Relaxed structures from a DFT study of an adatom of N on free-standing monolayer 1T-SnS2

They can include metastable forms and reference structures, such as a clean host or a free molecule. Learned potentials proposed many of the starting structures, and made any amorphous part.

A slab (NS72Sn36, charge -2, net moment 1 μB), relaxed in r2SCAN+rVV10:
109
Lattice="21.931 0 0 -10.9655 18.9928 0 0 0 19" pbc="T T F"
S 5.491 1.047 7.328
S 12.794 1.042 7.33
S 1.866 1.077 7.307
S 9.142 1.056 7.326
S 16.416 1.072 7.31
S 20.106 1.118 7.259
S 0.02 4.246 7.311
S 3.652 4.232 7.329
S 7.323 4.228 7.327
S 10.956 4.226 7.321
S 14.631 4.226 7.316
S 18.266 4.244 7.304
S -1.82 7.399 7.299
S 1.837 7.385 7.317
S 5.486 7.389 7.329
S 9.138 7.376 7.322
S 12.793 7.386 7.308
S 16.449 7.382 7.296
S -3.639 10.56 7.296
S -0.001 10.561 7.311
S 3.664 10.555 7.326
S 7.299 10.558 7.333
S 10.975 10.557 7.318
S 14.618 10.554 7.296
S -5.468 13.716 7.298
S -1.819 13.71 7.309
S 1.824 13.714 7.322
S 5.469 13.694 7.329
S 9.137 13.68 7.311
S 12.808 13.696 7.304
S 7.254 16.85 7.269
S -7.278 16.886 7.309
S -3.651 16.891 7.314
S 0.008 16.888 7.323
S 3.63 16.882 7.328
S 11.022 16.852 7.259
Sn 0.054 0.03 8.71
Sn 18.228 0.03 8.717
Sn 9.141 15.771 8.717
Sn 7.316 -0.001 8.791
Sn 10.966 -0.001 8.796
Sn -1.824 3.161 8.776
Sn 1.823 3.182 8.804
Sn 5.483 3.165 8.799
Sn 9.141 3.167 8.794
Sn 12.799 3.165 8.792
Sn 16.46 3.182 8.797
Sn -3.65 6.334 8.766
Sn 0.002 6.334 8.777
Sn 3.658 6.336 8.794
Sn 7.314 6.332 8.796
Sn 10.969 6.332 8.785
Sn 14.625 6.336 8.772
Sn -5.479 9.498 8.761
Sn -1.824 9.498 8.767
Sn 1.831 9.498 8.787
Sn 5.483 9.498 8.799
Sn 9.141 9.501 8.794
Sn 12.8 9.497 8.773
Sn -7.304 12.664 8.766
Sn -3.652 12.664 8.766
Sn 0.003 12.664 8.782
Sn 3.656 12.664 8.798
Sn 7.297 12.664 8.814
Sn 10.986 12.663 8.798
Sn -9.14 15.832 8.775
Sn -5.479 15.827 8.775
Sn -1.824 15.829 8.784
Sn 1.83 15.827 8.796
Sn 5.491 15.832 8.796
Sn -7.299 18.98 8.803
Sn 3.65 18.98 8.812
S -1.827 5.301 10.236
S 12.796 5.295 10.249
S 16.439 5.301 10.244
S -3.645 8.444 10.232
S -0.012 8.443 10.246
S 14.619 8.44 10.237
S -5.475 11.614 10.232
S -1.83 11.606 10.238
S 12.811 11.586 10.245
S -7.287 14.76 10.235
S -3.659 14.761 10.243
S 9.145 17.942 10.244
S 3.654 2.109 10.261
S 7.328 2.106 10.262
S 10.956 2.109 10.261
S 14.628 2.115 10.259
S 0.018 2.169 10.259
S 18.262 2.173 10.258
S 1.841 5.297 10.259
S 5.489 5.291 10.264
S 9.144 5.279 10.258
S 3.664 8.437 10.264
S 7.305 8.433 10.264
S 10.985 8.433 10.25
S 1.821 11.614 10.258
S 5.477 11.586 10.271
S 9.146 11.611 10.26
S 7.275 14.73 10.273
S 11.014 14.728 10.259
S 0.003 14.763 10.257
S 3.639 14.763 10.261
S -9.077 17.923 10.259
S -5.457 17.938 10.257
S -1.826 17.947 10.26
S 1.807 17.943 10.269
S 5.428 17.927 10.272
N 9.149 17.945 11.741

A slab (NS72Sn36, charge -2, net moment 1 μB), relaxed in r2SCAN+rVV10:
109
Lattice="21.931 0 0 -10.9655 18.9928 0 0 0 19" pbc="T T F"
S -5.452 13.684 7.75
S 11.038 16.763 7.7
S -7.246 16.855 7.748
S 1.886 1.169 7.799
S 14.573 4.221 7.802
S 18.25 4.26 7.766
S -1.815 7.403 7.803
S 12.74 7.387 7.813
S 16.437 7.39 7.751
S -3.624 10.545 7.77
S 14.613 10.537 7.765
S 12.793 13.642 7.797
S -1.77 13.715 7.819
S -3.603 16.895 7.816
S 12.811 1.033 7.898
S 16.446 1.028 7.937
S 20.076 1.048 7.9
S 5.509 1.065 7.862
S 9.14 1.06 7.878
S 0.022 4.232 7.889
S 3.627 4.235 7.936
S 7.287 4.216 7.909
S 10.925 4.221 7.867
S 1.852 7.377 7.913
S 5.454 7.386 7.947
S 9.106 7.387 7.907
S 0.033 10.559 7.858
S 3.671 10.553 7.943
S 10.918 10.562 7.893
S 1.86 13.715 7.92
S 0.042 16.881 7.887
S 7.29 10.579 7.985
S 5.505 13.726 8.016
S 3.685 16.876 7.996
S 9.101 13.745 8.07
S 7.22 16.956 8.054
Sn -10.804 18.84 8.88
Sn 14.595 6.351 9.249
Sn 18.249 6.367 9.235
Sn -5.487 9.5 9.222
Sn -7.29 12.632 9.233
Sn -3.636 12.655 9.238
Sn -9.08 15.738 9.241
Sn -5.444 15.796 9.221
Sn 12.767 3.165 9.327
Sn 16.389 3.201 9.272
Sn 20.012 3.232 9.274
Sn 10.942 6.332 9.331
Sn -0.025 6.357 9.337
Sn -1.825 9.507 9.274
Sn 12.782 9.494 9.282
Sn 0.019 12.663 9.331
Sn -1.801 15.819 9.306
Sn -7.249 18.926 9.288
Sn -3.632 18.978 9.325
Sn 14.631 0.003 9.425
Sn 1.813 3.193 9.397
Sn 5.465 3.153 9.385
Sn 9.119 3.163 9.356
Sn 3.642 6.332 9.415
Sn 7.294 6.326 9.397
Sn 1.831 9.503 9.375
Sn 5.476 9.492 9.43
Sn 9.125 9.499 9.406
Sn 3.67 12.668 9.433
Sn 10.969 12.658 9.403
Sn 1.844 15.829 9.405
Sn 0.012 18.99 9.36
Sn 18.268 0.041 9.505
Sn 7.306 12.669 9.512
Sn 5.508 15.837 9.523
Sn 9.146 15.837 9.68
S -9.067 17.829 10.63
S 16.416 5.341 10.707
S 14.629 8.445 10.715
S -3.675 8.459 10.709
S -5.47 11.593 10.699
S -1.837 11.603 10.749
S -7.219 14.722 10.691
S -3.643 14.754 10.725
N 21.502 0.561 10.768
S 3.601 2.045 10.813
S 7.3 2.078 10.823
S 10.939 2.122 10.817
S 14.583 2.158 10.812
S 18.161 2.291 10.785
S 9.142 5.261 10.83
S 12.784 5.298 10.764
S -1.897 5.362 10.757
S 10.986 8.415 10.806
S -0.039 8.462 10.801
S 12.857 11.558 10.754
S -0.02 14.759 10.816
S -5.44 17.897 10.755
S -1.834 17.924 10.801
S 1.774 5.261 10.87
S 5.448 5.255 10.873
S 3.626 8.411 10.88
S 7.303 8.413 10.885
S 1.793 11.606 10.851
S 5.46 11.556 10.924
S 9.163 11.572 10.915
S 11.276 14.639 10.913
S 3.612 14.772 10.917
S 1.81 17.961 10.869
S -0.281 2.258 10.989
S 5.442 17.981 10.981
S 7.147 14.652 11.075
S 9.16 18.682 11.3

A slab (NS72Sn36, charge -2, net moment 1 μB), relaxed in r2SCAN+rVV10:
109
Lattice="21.931 0 0 -10.9655 18.9928 0 0 0 19" pbc="T T F"
S 9.151 1.065 7.74
S 1.823 7.368 7.749
S 5.498 7.392 7.737
S -0.028 10.543 7.736
S 3.65 10.54 7.719
S -1.849 13.698 7.737
S 1.796 13.7 7.717
S 5.455 13.681 7.735
S -0.013 16.885 7.722
S 3.61 16.877 7.737
S 5.495 1.055 7.786
S 12.809 1.052 7.758
S 16.468 1.053 7.839
S 3.661 4.231 7.784
S 7.342 4.239 7.753
S 10.985 4.24 7.762
S 14.672 4.215 7.815
S -1.832 7.369 7.79
S 9.165 7.392 7.761
S 12.813 7.398 7.788
S 16.462 7.363 7.798
S -3.658 10.55 7.765
S 7.315 10.567 7.755
S 10.987 10.599 7.813
S 14.608 10.576 7.797
S -5.5 13.722 7.79
S 9.146 13.736 7.836
S 7.227 16.836 7.77
S -3.673 16.889 7.751
S 1.819 1.05 7.95
S 0.002 4.211 7.853
S 18.308 4.189 7.877
S 12.782 13.761 7.876
S -7.317 16.889 7.853
S 20.196 1.001 8.069
S 10.965 16.99 8.067
Sn 7.341 0.005 9.22
Sn 5.516 3.185 9.249
Sn 9.162 3.177 9.219
Sn 12.812 3.166 9.248
Sn 7.332 6.347 9.218
Sn 10.982 6.341 9.237
Sn 3.675 6.355 9.217
Sn -1.832 9.49 9.227
Sn 1.823 9.49 9.198
Sn 5.479 9.499 9.2
Sn 9.147 9.513 9.245
Sn 3.632 12.645 9.188
Sn 7.272 12.65 9.243
Sn -3.663 12.662 9.228
Sn -0.014 12.654 9.192
Sn -1.836 15.827 9.201
Sn 1.801 15.816 9.19
Sn 5.434 15.799 9.22
Sn 0 18.989 9.204
Sn 3.626 18.966 9.247
Sn 3.723 0.013 9.324
Sn 1.873 3.217 9.323
Sn 16.476 3.152 9.34
Sn -3.643 6.32 9.284
Sn 0.012 6.329 9.26
Sn 14.634 6.329 9.265
Sn -5.483 9.497 9.251
Sn 12.798 9.51 9.264
Sn -7.315 12.679 9.283
Sn 10.968 12.693 9.337
Sn -5.479 15.839 9.261
Sn 9.068 15.794 9.305
Sn 7.247 18.95 9.308
Sn -1.795 3.149 9.418
Sn -9.137 15.865 9.418
Sn 0.145 0.084 9.631
S 7.366 2.116 10.692
S 10.962 2.102 10.687
S 14.606 2.085 10.737
S 5.515 5.322 10.691
S 9.155 5.286 10.69
S 12.793 5.291 10.718
S 1.896 5.362 10.732
S -3.641 8.449 10.72
S 7.301 8.444 10.684
S 10.978 8.434 10.716
S 14.616 8.439 10.726
S -0.001 8.454 10.695
S 3.673 8.452 10.673
S -5.47 11.616 10.72
S -1.826 11.608 10.681
S 1.806 11.606 10.662
S 5.445 11.565 10.677
S 9.108 11.607 10.733
S 3.588 14.733 10.665
S 7.161 14.658 10.742
S -3.645 14.764 10.697
S -0.011 14.754 10.663
S -1.81 17.947 10.676
S 1.773 17.926 10.681
S 5.311 17.865 10.744
S -5.374 17.954 10.734
S 18.256 2.122 10.841
S 3.74 2.16 10.763
S -1.815 5.336 10.781
S 16.443 5.294 10.761
S 12.805 11.594 10.759
S 10.965 14.749 10.839
S -7.253 14.753 10.781
S 0.139 2.327 10.908
S -8.882 17.95 10.908
S 8.686 17.676 11.035
N 10.027 18.449 11.283

A slab (NS72Sn36, charge -2, net moment 3 μB), relaxed in r2SCAN+rVV10:
109
Lattice="21.931 0 0 -10.9655 18.9928 0 0 0 19" pbc="T T F"
S 1.858 1.125 7.476
S 20.083 1.126 7.472
S 10.971 16.791 7.501
S 5.517 1.059 7.648
S 16.415 1.051 7.634
S 3.686 4.243 7.596
S 7.31 4.218 7.639
S 10.972 4.213 7.642
S 14.609 4.217 7.631
S 18.262 4.242 7.588
S -0.001 4.264 7.558
S -1.833 7.394 7.576
S 1.838 7.402 7.58
S 5.492 7.378 7.603
S 9.14 7.37 7.615
S 12.793 7.361 7.612
S 16.445 7.385 7.6
S 10.962 10.536 7.596
S -3.659 10.566 7.6
S 0.008 10.571 7.591
S 3.65 10.565 7.6
S 7.313 10.555 7.606
S 14.635 10.555 7.607
S -5.467 13.71 7.635
S -1.823 13.721 7.623
S 1.824 13.714 7.618
S 5.47 13.714 7.629
S 9.121 13.685 7.609
S 12.816 13.688 7.611
S -7.286 16.816 7.627
S 7.287 16.813 7.618
S -0.007 16.892 7.649
S 3.65 16.889 7.65
S 9.134 1.036 7.67
S 12.794 1.042 7.664
S -3.643 16.89 7.661
Sn 0.003 0.04 8.767
Sn 18.236 0.028 9.045
Sn -1.819 3.176 9.029
Sn 1.824 3.179 9.034
Sn 0.002 6.343 9.037
Sn 3.695 0.03 9.056
Sn 5.477 3.18 9.115
Sn 9.136 3.16 9.125
Sn 12.797 3.159 9.119
Sn 16.457 3.178 9.103
Sn -3.649 6.334 9.056
Sn 3.653 6.337 9.062
Sn 7.31 6.331 9.087
Sn 10.967 6.323 9.093
Sn 14.624 6.329 9.081
Sn -5.478 9.493 9.069
Sn -1.826 9.499 9.055
Sn 1.828 9.5 9.055
Sn 5.482 9.495 9.07
Sn 9.134 9.489 9.073
Sn 12.801 9.487 9.072
Sn 10.967 12.636 9.062
Sn -7.299 12.656 9.096
Sn -3.652 12.66 9.087
Sn 0.001 12.662 9.076
Sn 3.655 12.662 9.082
Sn 7.303 12.659 9.092
Sn -5.482 15.823 9.137
Sn -1.827 15.823 9.115
Sn 1.827 15.823 9.109
Sn 5.484 15.825 9.126
Sn 9.16 15.79 9.076
Sn 12.776 15.787 9.078
Sn 0 18.987 9.13
Sn 3.65 18.976 9.143
Sn -3.651 18.976 9.156
S -0.002 2.102 10.447
S -1.818 5.29 10.505
S 1.819 5.299 10.51
S 16.451 5.304 10.546
S -3.653 8.43 10.529
S 0.008 8.437 10.518
S 3.643 8.435 10.532
S 7.315 8.431 10.545
S 10.961 8.427 10.543
S 14.632 8.427 10.543
S -1.821 11.603 10.541
S 1.824 11.597 10.538
S 5.476 11.594 10.55
S 9.135 11.576 10.538
S 12.798 11.58 10.54
S 10.969 14.651 10.547
S 7.297 2.113 10.595
S 10.974 2.106 10.595
S 14.625 2.11 10.583
S 3.635 2.196 10.561
S 18.306 2.193 10.553
S 5.484 5.301 10.554
S 9.138 5.294 10.569
S 12.797 5.284 10.564
S -5.474 11.582 10.551
S -7.286 14.724 10.583
S -3.634 14.742 10.579
S -0.004 14.748 10.57
S 3.646 14.744 10.571
S 7.281 14.731 10.575
S -5.426 17.907 10.623
S -1.811 17.935 10.602
S 1.814 17.94 10.596
S 5.424 17.905 10.61
S -9.525 17.798 10.692
S 9.538 17.805 10.695
N 10.973 17.573 11.528

A slab (NS72Sn36, net moment 1 μB), relaxed in r2SCAN+rVV10:
109
Lattice="21.931 0 0 -10.9655 18.9928 0 0 0 19" pbc="T T F"
S 20.026 1.011 7.445
S 9.146 1.052 8.449
S 7.312 4.22 8.445
S 5.483 7.388 8.445
S 9.143 7.389 8.445
S 3.657 10.559 8.45
S 14.623 10.552 8.449
S 12.829 1.048 8.479
S 1.773 1.063 8.513
S 5.466 1.054 8.456
S 18.303 4.143 8.53
S -0.022 4.168 8.514
S 3.644 4.214 8.466
S 10.978 4.215 8.453
S 14.647 4.199 8.488
S -1.826 7.361 8.469
S 1.818 7.371 8.456
S 12.803 7.381 8.452
S 16.464 7.358 8.466
S -3.653 10.544 8.45
S -0.002 10.547 8.451
S 7.312 10.565 8.453
S 10.966 10.562 8.452
S -5.488 13.722 8.45
S -1.827 13.717 8.451
S 1.832 13.725 8.462
S 9.132 13.75 8.488
S 12.777 13.744 8.465
S 5.494 13.752 8.479
S -7.331 16.896 8.468
S -3.66 16.883 8.45
S 0.01 16.882 8.462
S 3.677 16.895 8.503
S 10.913 16.943 8.528
S 16.548 1.035 8.578
S 7.343 16.979 8.578
N 20.172 1.093 9.067
Sn 3.639 0.009 9.936
Sn 7.306 0.001 9.913
Sn 10.969 -0.001 9.924
Sn 5.484 3.168 9.916
Sn 9.14 3.166 9.911
Sn 12.797 3.164 9.935
Sn -0.001 6.312 9.937
Sn 3.658 6.331 9.916
Sn 7.313 6.332 9.909
Sn 10.969 6.331 9.913
Sn 14.626 6.326 9.929
Sn 18.288 6.304 9.945
Sn -5.478 9.489 9.916
Sn -1.827 9.487 9.921
Sn 1.827 9.491 9.913
Sn 5.484 9.498 9.911
Sn 9.14 9.499 9.913
Sn 12.796 9.498 9.911
Sn -7.314 12.669 9.916
Sn -3.657 12.66 9.914
Sn -0.001 12.659 9.918
Sn 3.656 12.665 9.925
Sn 7.311 12.666 9.935
Sn 10.964 12.668 9.929
Sn -5.49 15.832 9.92
Sn -1.831 15.827 9.918
Sn 1.828 15.827 9.941
Sn 12.776 15.851 9.944
Sn 14.633 -0.001 9.981
Sn 1.829 3.166 9.965
Sn 16.454 3.162 10.001
Sn 5.488 15.838 9.981
Sn 9.138 15.834 10
Sn 21.902 0.027 10.064
Sn 20.112 3.125 10.066
Sn 18.283 0.004 10.178
S 3.675 2.115 11.405
S 7.315 2.112 11.376
S 10.961 2.11 11.386
S 14.604 2.115 11.436
S -1.82 5.285 11.443
S 1.842 5.29 11.405
S 5.492 5.281 11.38
S 9.141 5.277 11.375
S 12.791 5.281 11.391
S 16.444 5.289 11.425
S -3.653 8.438 11.388
S 0.002 8.439 11.386
S 3.659 8.444 11.377
S 7.313 8.442 11.375
S 10.969 8.443 11.377
S 14.622 8.444 11.381
S -5.484 11.606 11.377
S -1.83 11.604 11.38
S 1.826 11.601 11.381
S 5.48 11.602 11.386
S 9.141 11.602 11.391
S 12.797 11.606 11.381
S -7.312 14.775 11.387
S -3.659 14.771 11.38
S -0.008 14.768 11.389
S 3.646 14.761 11.411
S 7.306 14.755 11.435
S 10.975 14.761 11.424
S -9.126 17.939 11.442
S -5.483 17.941 11.385
S -1.833 17.938 11.381
S 1.814 17.935 11.411
S 0.044 2.136 11.516
S 5.443 17.914 11.509
S 18.239 2.127 11.555
S 9.134 17.899 11.553

A slab (NS72Sn36, net moment 1 μB), relaxed in HSE06:
109
Lattice="21.9573 0 0 -10.9787 19.0156 0 0 0 19" pbc="T T F"
S 20.052 1.009 7.453
S 12.842 1.049 8.517
S 1.783 1.068 8.544
S 5.475 1.057 8.496
S 9.156 1.053 8.489
S -0.017 4.177 8.55
S 3.651 4.221 8.509
S 7.32 4.225 8.484
S 10.99 4.22 8.489
S 14.663 4.205 8.523
S -1.827 7.369 8.511
S 1.821 7.381 8.5
S 5.488 7.397 8.484
S 9.153 7.397 8.478
S 12.819 7.389 8.485
S 16.486 7.367 8.503
S -3.655 10.556 8.491
S -0.002 10.558 8.494
S 3.659 10.571 8.489
S 7.319 10.576 8.485
S 10.979 10.574 8.481
S 14.643 10.565 8.483
S -5.493 13.739 8.487
S -1.829 13.733 8.492
S 1.832 13.741 8.501
S 5.498 13.767 8.511
S 9.142 13.764 8.513
S 12.795 13.76 8.495
S -7.337 16.918 8.502
S -3.664 16.903 8.491
S 0.009 16.902 8.501
S 3.677 16.915 8.537
S 16.561 1.037 8.609
S 18.325 4.149 8.564
S 7.346 16.997 8.602
S 10.928 16.962 8.553
N 20.206 1.095 9.077
Sn 7.314 0.001 9.938
Sn 10.982 -0.001 9.948
Sn 5.491 3.173 9.942
Sn 9.151 3.17 9.933
Sn 3.663 6.338 9.944
Sn 7.322 6.341 9.93
Sn 10.983 6.34 9.93
Sn 14.644 6.334 9.948
Sn -5.483 9.5 9.938
Sn -1.829 9.497 9.948
Sn 1.828 9.502 9.94
Sn 5.491 9.51 9.931
Sn 9.151 9.512 9.927
Sn 12.812 9.51 9.927
Sn -7.323 12.685 9.933
Sn -3.662 12.675 9.939
Sn -0.002 12.673 9.944
Sn 3.66 12.68 9.946
Sn 7.32 12.682 9.948
Sn 10.978 12.684 9.939
Sn -1.833 15.846 9.943
Sn -5.497 15.852 9.942
Sn 3.643 0.009 9.957
Sn 14.649 0 10.001
Sn 1.832 3.169 9.99
Sn 12.812 3.169 9.954
Sn 16.474 3.165 10.02
Sn -0.001 6.318 9.964
Sn 18.312 6.309 9.968
Sn 1.83 15.846 9.964
Sn 5.494 15.858 9.994
Sn 9.147 15.854 10.006
Sn 12.79 15.872 9.956
Sn 21.922 0.033 10.059
Sn 20.139 3.117 10.066
Sn 18.306 0.006 10.181
S 3.679 2.116 11.413
S 7.325 2.115 11.386
S 10.975 2.114 11.392
S 14.621 2.117 11.439
S -1.823 5.279 11.443
S 1.844 5.295 11.416
S 5.501 5.289 11.389
S 9.153 5.286 11.379
S 12.806 5.288 11.394
S 16.463 5.294 11.429
S -3.658 8.446 11.396
S 0.002 8.447 11.397
S 3.665 8.456 11.386
S 7.324 8.455 11.378
S 10.982 8.455 11.376
S 14.639 8.455 11.384
S -5.492 11.62 11.382
S -1.833 11.617 11.39
S 1.829 11.616 11.39
S 5.49 11.618 11.389
S 9.153 11.618 11.387
S 12.81 11.621 11.38
S -7.325 14.794 11.388
S -3.665 14.789 11.388
S -0.007 14.785 11.398
S 3.653 14.78 11.415
S 7.315 14.776 11.43
S 10.986 14.782 11.418
S -9.146 17.963 11.435
S -5.492 17.961 11.392
S -1.835 17.96 11.39
S 1.817 17.956 11.417
S 0.04 2.135 11.513
S 18.266 2.127 11.547
S 5.452 17.936 11.505
S 9.145 17.927 11.54

A slab (NS72Sn36, charge +2, net moment 1 μB), relaxed in HSE06:
109
Lattice="21.9573 0 0 -10.9787 19.0156 0 0 0 19" pbc="T T F"
S 5.607 1.147 7.525
S 10.965 10.426 7.502
S -7.307 16.983 7.514
S 9.189 1.075 7.645
S 12.823 7.367 7.63
S 14.634 10.569 7.612
S -5.488 13.748 7.594
S 12.756 13.747 7.555
S -3.643 16.927 7.619
S 10.86 16.893 7.649
S 1.825 0.994 7.695
S 12.819 1.061 7.673
S 16.454 1.07 7.661
S 20.13 1.07 7.666
S 0.018 4.211 7.713
S 3.659 4.227 7.697
S 10.992 4.228 7.658
S 14.647 4.229 7.662
S 18.311 4.235 7.68
S 7.339 4.255 7.667
S -1.813 7.395 7.701
S 1.836 7.397 7.722
S 5.492 7.405 7.716
S 9.139 7.381 7.664
S 16.478 7.401 7.664
S -3.65 10.571 7.664
S 0.012 10.568 7.709
S 3.669 10.575 7.732
S 7.322 10.591 7.715
S -1.819 13.741 7.669
S 1.846 13.736 7.715
S 5.518 13.74 7.747
S 0.009 16.91 7.679
S 3.66 16.901 7.703
S 7.307 16.893 7.715
S 9.197 13.821 7.787
Sn 10.981 12.449 8.836
Sn -9.109 15.909 8.83
Sn 3.842 0.121 8.86
Sn 12.839 9.461 9.048
Sn -7.304 12.687 9.027
Sn -5.458 15.851 9.027
Sn 7.379 0.02 9.066
Sn 10.996 0.009 9.126
Sn 14.625 0.011 9.137
Sn 18.246 0.046 9.106
Sn 21.916 0.004 9.099
Sn -1.834 3.183 9.142
Sn 5.527 3.222 9.109
Sn 9.174 3.183 9.114
Sn 12.82 3.176 9.122
Sn 16.465 3.193 9.12
Sn -3.652 6.349 9.134
Sn 7.326 6.342 9.148
Sn 10.991 6.328 9.106
Sn 14.653 6.336 9.109
Sn -5.475 9.513 9.098
Sn -1.822 9.514 9.147
Sn 9.124 9.461 9.111
Sn -3.647 12.682 9.098
Sn -1.815 15.85 9.111
Sn 1.839 3.192 9.165
Sn 0.006 6.349 9.169
Sn 3.661 6.354 9.167
Sn 1.829 9.515 9.179
Sn 5.481 9.51 9.176
Sn 0.005 12.681 9.153
Sn 3.655 12.68 9.187
Sn 7.305 12.671 9.211
Sn 1.824 15.852 9.153
Sn 5.456 15.859 9.182
Sn 9.067 15.93 9.234
N -9.509 17.612 10.213
S 12.753 11.697 10.436
S -7.394 14.878 10.402
S -5.578 17.983 10.446
S 3.681 2.033 10.511
S 7.316 2.102 10.54
S 11.003 8.481 10.526
S 14.633 8.487 10.545
S 9.248 11.643 10.521
S -5.527 11.665 10.525
S -3.698 14.815 10.532
S 0.044 2.049 10.588
S 10.981 2.122 10.573
S 14.646 2.128 10.577
S 18.295 2.13 10.577
S -1.82 5.272 10.602
S 1.842 5.272 10.622
S 5.497 5.274 10.604
S 9.166 5.288 10.577
S 12.817 5.3 10.564
S 16.469 5.301 10.578
S -3.669 8.47 10.58
S -0.004 8.457 10.618
S 3.664 8.452 10.63
S 7.337 8.457 10.608
S -1.851 11.639 10.585
S 1.824 11.629 10.627
S 5.5 11.617 10.647
S -0.018 14.801 10.594
S 3.653 14.798 10.63
S -1.857 17.966 10.56
S 1.82 17.97 10.595
S 5.485 17.986 10.596
S 9.096 18.052 10.605
S 7.325 14.799 10.66
S 11.065 15.116 10.864
S 11.821 16.942 11.498

A slab (NS72Sn36, charge +1, net moment 2 μB), relaxed in HSE06:
109
Lattice="21.9573 0 0 -10.9787 19.0156 0 0 0 19" pbc="T T F"
S 9.16 1.07 7.737
S 12.809 1.062 7.739
S 14.632 4.23 7.749
S 16.464 7.391 7.739
S 14.634 10.546 7.731
S -3.652 10.558 7.734
S -5.492 13.738 7.744
S -1.821 13.729 7.738
S -3.664 16.905 7.747
S 0.008 16.901 7.735
S 5.518 1.094 7.764
S 16.462 1.059 7.776
S 7.304 4.237 7.794
S 10.97 4.235 7.753
S 18.294 4.23 7.778
S -1.817 7.385 7.77
S 1.836 7.376 7.816
S 5.479 7.386 7.816
S 9.136 7.401 7.785
S 12.796 7.396 7.751
S 0.015 10.554 7.764
S 3.668 10.559 7.796
S 7.321 10.576 7.812
S 10.961 10.57 7.788
S 1.846 13.726 7.763
S 5.509 13.738 7.811
S 12.793 13.686 7.752
S 3.674 16.898 7.767
S 20.124 1.061 7.884
S 0.02 4.2 7.862
S 3.629 4.189 7.88
S 9.165 13.777 7.871
S -7.362 16.93 7.902
S 7.352 16.9 7.856
S 1.777 0.96 8.102
S 11.037 16.999 8.095
Sn 7.389 0.003 9.194
Sn 10.995 0 9.186
Sn 14.613 0.002 9.209
Sn 3.834 0.076 9.248
Sn 9.16 3.182 9.213
Sn 12.801 3.176 9.2
Sn 16.441 3.185 9.223
Sn 10.975 6.341 9.218
Sn 14.629 6.342 9.199
Sn -3.674 6.36 9.211
Sn -5.481 9.494 9.184
Sn -1.824 9.506 9.203
Sn 1.832 9.509 9.243
Sn 9.141 9.499 9.249
Sn 12.803 9.492 9.208
Sn 14.672 12.614 9.186
Sn -3.639 12.661 9.182
Sn 0.01 12.671 9.203
Sn 3.659 12.675 9.241
Sn 12.831 15.655 9.232
Sn -5.443 15.82 9.221
Sn -1.806 15.837 9.184
Sn 1.834 15.842 9.201
Sn 18.22 0.014 9.281
Sn 5.513 3.21 9.287
Sn 20.078 3.231 9.285
Sn -0.007 6.349 9.262
Sn 3.657 6.347 9.287
Sn 7.323 6.35 9.253
Sn 5.486 9.51 9.258
Sn 10.956 12.636 9.278
Sn 7.31 12.675 9.28
Sn 5.477 15.847 9.257
Sn 1.813 3.189 9.396
Sn 9.124 15.85 9.385
Sn 21.767 0.11 9.524
S 10.977 2.107 10.648
S 14.641 8.457 10.645
S -5.47 11.605 10.64
S -1.829 11.622 10.648
S 0 14.788 10.648
S -1.805 17.949 10.643
S 7.342 2.097 10.671
S 14.612 2.119 10.659
S 18.24 2.145 10.709
S -1.871 5.342 10.707
S 5.501 5.295 10.734
S 9.156 5.279 10.68
S 12.804 5.285 10.655
S 16.449 5.303 10.659
S 10.985 8.449 10.677
S -3.668 8.469 10.653
S -0.01 8.467 10.688
S 3.656 8.464 10.715
S 7.319 8.453 10.707
S 1.822 11.626 10.681
S 5.478 11.619 10.712
S 9.144 11.606 10.727
S 12.834 11.609 10.663
S -7.273 14.716 10.676
S -3.636 14.775 10.65
S 3.642 14.791 10.685
S -5.4 17.952 10.683
S 1.812 17.957 10.652
S 5.42 17.965 10.703
S 3.706 2.095 10.782
S -0.106 2.259 10.842
S 1.826 5.319 10.768
S 7.288 14.775 10.761
S 11.021 14.759 10.77
S 8.972 17.975 10.837
N -9.947 18.427 11.177
S -8.626 17.661 11.269
